Relaxed structures: P63/mmc Co(0001) on Fm-3m Al(111)

4 cells of Co(0001) on 3 of Al(111), with [2-1-10] along [1-21]; the film is strained by −1.2% and −1.2% in the plane and +1.4% along its normal. The learned potential PET-MAD placed the film on the substrate, for up to three pairs of terminations. DFT then relaxed up to 6 Å on each side of the interface, with the rest of the substrate held and the rest of the film rigid, and the same atoms of each slab alone.

The interface (Al18Co24), relaxed in r2SCAN+rVV10:
42
Lattice="0 4.8717 0 -4.219 -2.4359 0 0 0 38.4" pbc="T T F"
Al -1.408 0.803 7.37
Al -2.814 3.239 7.37
Al -0.002 3.239 7.37
Al -4.217 -0.816 9.688
Al -2.811 1.62 9.688
Al -1.405 4.056 9.688
Al -2.813 0 11.985
Al 0 0 11.985
Al -1.406 2.436 11.985
Al -2.813 -1.624 14.281
Al -1.406 0.812 14.281
Al 0 3.248 14.281
Al -2.825 1.639 16.58
Al -0.023 1.627 16.578
Al -1.409 4.058 16.576
Al -2.824 -0.011 18.831
Al -0.014 0.005 18.857
Al -1.42 2.442 18.855
Co -0.726 1.248 20.913
Co -2.832 2.495 20.912
Co -0.716 3.691 20.915
Co -2.834 0.055 21.111
Co -1.427 2.472 22.902
Co -3.546 -1.192 22.96
Co -1.411 0.036 22.963
Co -3.547 1.275 22.966
Co -2.835 0.036 25.017
Co -0.728 1.257 25.023
Co -2.831 2.473 25.023
Co -0.727 3.687 25.023
Co -3.539 -1.184 27.003
Co -1.43 0.034 27.003
Co -3.539 1.252 27.003
Co -1.43 2.47 27.003
Co -2.836 0.034 29.031
Co -0.727 1.252 29.031
Co -2.836 2.47 29.031
Co -0.727 3.688 29.031
Co -3.539 -1.184 31.06
Co -1.43 0.034 31.06
Co -3.539 1.252 31.06
Co -1.43 2.47 31.06

The strained slab of P63/mmc Co(0001) alone (Co24), relaxed in r2SCAN+rVV10:
24
Lattice="0 4.8717 0 -4.219 -2.4359 0 0 0 24" pbc="T T F"
Co -2.833 0.037 7.013
Co -0.724 1.254 7.013
Co -2.833 2.472 7.013
Co -0.724 3.69 7.013
Co -3.543 -1.192 8.952
Co -1.433 0.026 8.952
Co -3.543 1.244 8.952
Co -1.433 2.462 8.952
Co -2.825 0.05 11.028
Co -0.716 1.268 11.028
Co -2.825 2.486 11.028
Co -0.716 3.704 11.028
Co -3.537 -1.182 13.014
Co -1.427 0.036 13.014
Co -3.537 1.254 13.014
Co -1.427 2.472 13.014
Co -2.833 0.036 15.043
Co -0.724 1.254 15.043
Co -2.833 2.472 15.043
Co -0.724 3.69 15.043
Co -3.537 -1.182 17.071
Co -1.427 0.036 17.071
Co -3.537 1.254 17.071
Co -1.427 2.472 17.071
